Relaxed structures: Ba2CdP2

Films of Ba2CdP2 with (100) faces were cut to different thicknesses. Each has the bulk's composition, and bare surfaces. Indices refer to the conventional cell of the ordered crystal (Cmc21). The in-plane lattice was held at the bulk's, and all atoms relaxed.

The (100) surface of Ba2CdP2 (Cmc21), 4.4 Å film, relaxed in r2SCAN (VASP):
20
Lattice="8.0093 0 0 0 17.0906 0 0 0 15.2199" pbc="T T F"
Ba 4.265 6.883 4.407
Ba 0.26 10.207 4.407
P 1.532 7.591 5.515
P 5.536 9.5 5.515
P 6.004 5.184 6.201
Cd 7.046 7.496 6.214
Cd 3.041 9.594 6.214
P 2 11.907 6.201
Ba 0.979 4.571 6.399
Ba 4.984 12.52 6.399
Ba 4.984 3.975 8.821
Ba 0.979 13.116 8.821
Cd 3.041 1.049 9.006
P 2 3.361 9.018
P 6.004 13.729 9.018
Cd 7.046 16.042 9.006
P 5.536 0.954 9.705
P 1.532 16.136 9.705
Ba 0.26 1.662 10.813
Ba 4.265 15.429 10.813

The (100) surface of Ba2CdP2 (Cmc21), 4.4 Å film, relaxed in PBEsol (GPAW):
20
Lattice="7.9276 0 0 0 16.8091 0 0 0 15.2199" pbc="T T F"
Ba 4.212 6.77 4.432
Ba 0.249 10.039 4.432
P 1.514 7.464 5.557
P 5.478 9.346 5.557
P 5.945 5.069 6.195
Cd 6.972 7.36 6.22
Cd 3.009 9.449 6.22
P 1.981 11.74 6.195
Ba 0.98 4.475 6.398
Ba 4.944 12.334 6.398
Ba 4.944 3.929 8.822
Ba 0.98 12.88 8.822
Cd 3.009 1.045 9
P 1.981 3.335 9.025
P 5.945 13.474 9.025
Cd 6.972 15.764 9
P 5.478 0.941 9.663
P 1.514 15.868 9.663
Ba 0.249 1.634 10.788
Ba 4.212 15.175 10.788

The (100) surface of Ba2CdP2 (Cmc21), 6.7 Å film, relaxed in r2SCAN (VASP):
30
Lattice="8.0093 0 0 0 17.0906 0 0 0 17.4397" pbc="T T F"
Cd 3.034 0.307 5.63
Cd 7.039 16.784 5.63
P 5.237 1.247 6.25
P 1.233 15.844 6.25
P 6.417 6.024 6.358
P 2.412 11.067 6.358
Ba 1.183 4.596 6.526
Ba 5.188 12.495 6.526
Ba 4.157 8.147 6.688
Ba 0.152 8.943 6.688
Ba 7.766 0.499 8.72
P 1.898 2.67 8.72
Ba 4.886 3.629 8.72
Cd 6.984 6.421 8.72
P 1.892 7.031 8.72
P 5.897 10.06 8.72
Cd 2.979 10.67 8.72
Ba 0.882 13.461 8.72
P 5.903 14.421 8.72
Ba 3.761 16.591 8.72
Ba 4.157 8.147 10.751
Ba 0.152 8.943 10.751
Ba 1.183 4.596 10.914
Ba 5.188 12.495 10.914
P 6.417 6.024 11.081
P 2.412 11.067 11.081
P 5.237 1.247 11.19
P 1.233 15.844 11.19
Cd 3.034 0.307 11.809
Cd 7.039 16.784 11.809

The (100) surface of Ba2CdP2 (Cmc21), 6.7 Å film, relaxed in PBEsol (GPAW):
30
Lattice="7.9276 0 0 0 16.8091 0 0 0 17.4397" pbc="T T F"
Cd 2.796 0.376 5.748
Cd 6.76 16.433 5.748
P 5.026 1.25 6.311
P 1.062 15.56 6.311
P 6.451 5.916 6.371
P 2.487 10.893 6.371
Ba 1.27 4.509 6.531
Ba 5.234 12.3 6.531
Ba 4.205 8.017 6.714
Ba 0.241 8.792 6.714
Ba 7.608 0.54 8.72
P 1.892 2.585 8.72
Ba 4.851 3.585 8.72
Cd 7.015 6.279 8.72
P 1.973 6.869 8.72
P 5.937 9.94 8.72
Cd 3.051 10.53 8.72
Ba 0.887 13.224 8.72
P 5.856 14.224 8.72
Ba 3.644 16.269 8.72
Ba 4.205 8.017 10.726
Ba 0.241 8.792 10.726
Ba 1.27 4.509 10.909
Ba 5.234 12.3 10.909
P 5.026 1.25 11.128
P 6.451 5.916 11.068
P 2.487 10.893 11.068
P 1.062 15.56 11.128
Cd 2.796 0.376 11.692
Cd 6.76 16.433 11.692

The (100) surface of Ba2CdP2 (Cmc21), 8.9 Å film, relaxed in r2SCAN (VASP):
40
Lattice="8.0093 0 0 0 17.0906 0 0 0 19.6596" pbc="T T F"
P 6.189 5.953 6.379
Ba 3.884 8.079 6.389
Ba 7.888 9.012 6.389
P 2.184 11.137 6.379
Ba 1.018 4.711 6.531
Ba 5.022 12.38 6.531
Cd 3.007 1.095 6.728
Cd 7.011 15.996 6.728
P 5.583 1.002 6.83
P 1.579 16.089 6.83
P 1.553 7.291 8.381
P 5.558 9.8 8.381
Ba 5.212 3.589 8.469
Ba 1.207 13.502 8.469
P 2.21 2.916 8.695
Cd 6.969 6.637 8.685
Cd 2.964 10.454 8.685
P 6.215 14.175 8.695
Ba 0.024 0.822 9.096
Ba 4.028 16.269 9.096
Ba 4.028 7.723 10.563
Ba 0.024 9.367 10.563
Cd 2.964 1.909 10.975
P 6.215 5.63 10.964
P 2.21 11.461 10.964
Cd 6.969 15.182 10.975
Ba 1.207 4.956 11.19
Ba 5.212 12.134 11.19
P 5.558 1.254 11.278
P 1.553 15.836 11.278
P 1.579 7.543 12.829
P 5.583 9.547 12.829
Cd 7.011 7.45 12.931
Cd 3.007 9.64 12.931
Ba 5.022 3.835 13.129
Ba 1.018 13.256 13.129
Ba 7.888 0.467 13.27
P 2.184 2.592 13.281
P 6.189 14.499 13.281
Ba 3.884 16.624 13.27

The (100) surface of Ba2CdP2 (Cmc21), 8.9 Å film, relaxed in PBEsol (GPAW):
40
Lattice="7.9276 0 0 0 16.8091 0 0 0 19.6596" pbc="T T F"
P 6.169 5.848 6.387
Ba 3.859 7.92 6.358
Ba 7.822 8.889 6.358
P 2.205 10.962 6.387
Ba 1.065 4.723 6.638
Ba 5.029 12.086 6.638
Cd 2.932 1.138 6.817
Cd 6.896 15.671 6.817
P 5.487 0.959 6.87
P 1.524 15.85 6.87
P 1.544 7.314 8.418
P 5.508 9.495 8.418
Ba 5.191 3.547 8.468
Ba 1.227 13.262 8.468
Cd 6.818 6.69 8.676
Cd 2.854 10.119 8.676
P 2.218 2.905 8.756
P 6.182 13.904 8.756
Ba 0 0.87 9.057
Ba 3.964 15.939 9.057
Ba 3.964 7.535 10.603
Ba 0 9.275 10.603
P 6.182 5.5 10.904
P 2.218 11.309 10.904
Cd 2.854 1.714 10.984
Cd 6.818 15.095 10.984
P 5.508 1.091 11.242
Ba 1.227 4.857 11.191
Ba 5.191 11.952 11.191
P 1.544 15.719 11.242
Cd 6.896 7.267 12.842
P 1.524 7.446 12.79
P 5.487 9.363 12.79
Cd 2.932 9.542 12.842
Ba 5.029 3.681 13.022
Ba 1.065 13.128 13.022
Ba 7.822 0.484 13.302
P 2.205 2.557 13.272
P 6.169 14.252 13.272
Ba 3.859 16.325 13.302
